Relaxed surfaces of Ta4Co5 (I4/mmm)

Miller indices refer to the conventional cell with roughly a = 8.1 Å, c = 3.8 Å. A slab's termination, or an adsorbate's site, needn't be the most stable one. Unless it was free, the lattice is the bulk crystal's, which may come from another functional.

A (101) slab (20 Co and 16 Ta atoms, net moment 15.6 μB), relaxed in r2SCAN:
36
Lattice="5.9269 0 0 0.6705 5.8889 0 0 0 28.0095" pbc="T T F"
Co 2.406 0.392 7.624
Co 0.662 2.347 7.624
Ta 5.091 4.544 7.716
Ta 4.301 1.819 8.545
Ta 2.294 4.067 8.545
Co 6.54 5.838 8.883
Ta 1.638 1.462 9.749
Co 5.923 3.613 9.932
Co 4.26 5.476 9.932
Co 5.235 1.092 11.027
Co 1.677 5.078 11.027
Ta 3.637 3.246 11.075
Ta 2.973 0.624 12.247
Ta 0.956 2.883 12.247
Co 5.243 4.68 12.233
Ta 0.27 0.241 13.3
Co 4.58 2.429 13.432
Co 2.932 4.275 13.432
Co 6.24 3.911 14.577
Co 4.592 5.758 14.577
Ta 2.304 2.057 14.709
Ta 5.529 1.674 15.763
Co 3.929 3.507 15.776
Ta 2.289 5.304 15.763
Ta 5.535 4.941 16.934
Co 3.266 1.206 16.983
Co 1.568 3.109 16.983
Co 4.912 2.711 18.077
Co 3.249 4.573 18.077
Ta 0.937 0.836 18.261
Co 2.632 2.349 19.126
Ta 4.201 0.479 19.464
Ta 0.951 4.12 19.464
Ta 4.081 3.643 20.294
Co 6.095 1.906 20.386
Co 2.583 5.84 20.386

A (211) slab (25 Co and 20 Ta atoms, net moment 22.2 μB), relaxed in r2SCAN with the first 15 atoms held:
45
Lattice="5.9269 0 0 -2.0114 7.9293 0 0 0 27.3698" pbc="T T F"
Ta -0.395 7.131 11.786
Co 0.992 1.755 11.9
Ta 0.276 4.285 11.991
Co 5.256 0.091 12.736
Co 4.586 2.667 12.804
Co 3.915 5.243 12.871
Ta 2.969 1.048 13.617
Co 2.253 3.579 13.707
Ta 1.628 6.132 13.821
Ta 0.276 1.869 14.429
Co -0.349 4.422 14.543
Ta -1.065 6.952 14.634
Co 3.915 2.758 15.379
Co 3.245 5.334 15.447
Co 2.575 7.91 15.514
Co -0.055 2.551 7.573
Co -0.842 5.473 7.614
Co -1.435 7.83 7.797
Ta 3.699 3.591 8.366
Ta 4.328 0.695 8.556
Co 2.872 6.064 8.61
Ta 0.865 4.449 9.033
Ta 1.618 1.628 9.264
Co 0.327 7.022 9.283
Co 5.898 0.058 10.227
Co -1.331 5.334 10.161
Co 5.246 2.57 10.255
Ta 2.275 6.294 10.975
Co 3.588 0.911 11.072
Ta 2.951 3.456 11.147
Ta 1.638 3.724 16.276
Co 0.895 6.24 16.388
Ta 2.31 0.882 16.452
Ta -1.076 4.532 17.07
Co -1.699 7.063 17.221
Ta -0.396 1.695 17.264
Co 3.899 0.053 18.126
Co 2.534 5.459 18.096
Co 3.197 2.691 18.173
Co 1.515 0.975 18.833
Ta 0.236 6.407 18.939
Ta 0.984 3.577 19.114
Co 5.029 2.009 19.562
Ta 3.569 7.448 19.641
Ta 4.226 4.521 19.753
